Relaxed surfaces of TlGa3N4 (I-42m)

Miller indices refer to the conventional cell with roughly a = 4.7 Å, c = 9.3 Å. A slab's termination, or an adsorbate's site, needn't be the most stable one. Unless it was free, the lattice is the bulk crystal's, which may come from another functional.

A (110) slab (12 Ga, 16 N and 4 Tl atoms), relaxed in r2SCAN with the first 16 atoms held:
32
Lattice="5.6926 0 0 -1.8502 5.3835 0 0 0 26.1448" pbc="T T F"
Ga 0 0 10.507
N -0.165 1.94 10.507
Tl 1.921 2.692 10.507
N 1.954 4.909 10.507
N -0.824 4.651 11.99
Ga 2.846 0 12.161
Ga -0.925 2.692 12.161
N 2.947 1.959 12.331
Tl 0 0 13.814
N 0.033 2.217 13.814
Ga 1.921 2.692 13.814
N 1.757 4.631 13.814
N 2.947 1.959 15.297
Ga 2.846 0 15.468
Ga -0.925 2.692 15.468
N -0.824 4.651 15.638
Tl 5.505 0.134 7.221
N 0.043 2.223 7.217
N 1.754 4.62 7.217
Ga 1.766 2.802 7.457
N 2.981 1.936 8.633
Ga -0.921 2.717 8.831
Ga 0.973 5.372 8.831
N -0.836 4.66 8.986
N -0.134 1.926 17.112
N 1.977 4.884 17.112
Tl 1.92 2.692 17.2
Ga -1.838 5.375 17.184
Ga 2.683 0.135 18.547
Ga 4.587 2.802 18.547
N -0.819 4.647 18.686
N 3.02 1.908 19.026

A (102) slab (21 Ga, 28 N and 7 Tl atoms), relaxed in r2SCAN:
56
Lattice="4.6768 0 0 0 13.1669 0 0 0 24.5897" pbc="T T F"
N 1.522 6.561 7.179
Tl 2.096 1.619 7.346
N 1.017 3.457 7.327
N 1.136 12.906 7.372
N 1.222 9.79 7.467
Ga 2.163 4.887 7.625
Ga 2.175 8.226 7.61
Ga 2.15 11.383 7.648
N 3.662 11.462 8.837
Tl 0.028 6.533 8.875
Ga 0.007 13.115 8.95
Ga 0.01 3.201 8.993
N 3.461 4.72 9.044
N 3.446 8.328 9.033
Ga 0.016 9.814 8.979
N 3.631 1.567 9.078
N 1.325 3.228 10.492
N 1.055 0.09 10.627
Ga 2.369 1.565 10.617
Ga 2.362 4.868 10.685
Ga 2.361 8.138 10.682
N 1.086 9.641 10.662
Tl 2.352 11.464 10.682
N 1.301 6.49 10.782
N 3.668 8.147 12.146
N 3.415 1.398 12.28
Tl 0.038 3.2 12.295
N 3.415 5.002 12.31
Ga 0.035 6.48 12.285
Ga 0.038 9.783 12.295
Ga 0.035 13.086 12.305
N 3.668 11.419 12.443
N 1.301 13.076 13.808
Ga 2.362 1.531 13.904
Tl 2.352 8.103 13.908
N 1.086 9.925 13.927
Ga 2.361 11.428 13.907
Ga 2.369 4.835 13.973
N 1.055 6.309 13.962
N 1.325 3.172 14.097
N 3.461 1.679 15.545
N 3.631 4.833 15.511
Ga 0.01 3.199 15.597
Ga 0.007 6.452 15.64
Ga 0.016 9.752 15.61
N 3.446 11.238 15.557
Tl 0.028 13.033 15.714
N 3.662 8.104 15.753
Ga 2.15 8.183 16.942
Ga 2.163 1.512 16.965
Ga 2.175 11.341 16.98
N 1.222 9.776 17.123
Tl 2.096 4.781 17.244
N 1.136 6.661 17.218
N 1.017 2.943 17.263
N 1.522 13.005 17.411

A (001) slab (9 Ga, 12 N and 3 Tl atoms), relaxed in r2SCAN with the first 8 atoms held:
24
Lattice="4.6768 0 0 0 4.6768 0 0 0 27.0396" pbc="T T F"
Ga 0 0 11.833
Tl 2.338 2.338 11.833
N 1.049 1.049 13.094
N 3.628 3.628 13.094
Ga 2.338 0 14.15
Ga 0 2.338 14.15
N 3.387 1.29 15.206
N 1.29 3.387 15.206
Tl 0 0 6.638
Ga 2.338 2.338 7.483
N 1.219 1.219 8.48
N 3.458 3.458 8.48
Ga 2.338 0 9.514
Ga 0 2.338 9.514
N 3.623 1.054 10.595
N 1.054 3.623 10.595
Ga 2.338 2.338 16.435
Tl 0 0 16.487
N 1.353 1.353 17.754
N 3.324 3.324 17.754
Ga 2.338 0 18.804
Ga 0 2.338 18.804
N 4.21 0.467 19.627
N 0.467 4.21 19.627

A (105) slab (18 Ga, 24 N and 6 Tl atoms), relaxed in r2SCAN with the first 19 atoms held:
48
Lattice="4.6768 0 0 -2.3384 12.5767 0 0 0 24.8898" pbc="T T F"
N -1.049 7.494 10.646
Tl 2.338 3.881 10.722
N 3.628 0.268 10.798
Ga 0 9.082 11.153
N 1.049 5.544 11.419
Ga 0 1.707 11.583
N -1.29 10.446 11.748
Ga 2.338 6.908 12.014
N 3.628 3.147 12.369
Tl 0 12.11 12.445
N 1.29 8.496 12.521
Ga 0 4.734 12.876
N 1.049 1.197 13.142
Ga 2.338 9.936 13.306
N 3.387 6.099 13.471
Ga 2.338 2.561 13.737
N 1.29 11.375 14.092
N 1.29 4.149 14.244
Tl 0 7.762 14.168
Tl 0.086 0.446 6.732
N 1.951 3.005 7.587
N 2.967 2.127 8.046
Ga 2.317 4.905 8.026
N 1.324 6.454 8.308
Ga 0.065 2.969 8.629
Tl 2.588 8.213 8.595
Ga -0.376 10.262 8.556
N -1.178 11.946 8.796
N -0.805 4.621 9.078
Ga 2.284 0.84 9.444
N 1.069 9.847 9.673
Ga 0.116 6.159 9.832
N 1.035 2.176 10.091
Ga 2.282 11.263 10.265
Ga -0.046 0.387 14.64
N -1.308 9.467 14.821
Ga 2.468 5.457 15.049
N 3.43 1.822 15.205
Ga -0.115 10.887 15.454
N 1.573 7.023 15.815
N -1.182 12.322 16.041
Ga 2.008 1.347 16.329
Tl 0.275 3.357 16.305
Ga 2.392 8.702 16.292
N 3.662 5.127 16.574
Ga 0.06 6.583 16.841
N 0.519 9.412 16.849
N -0.371 8.557 17.193
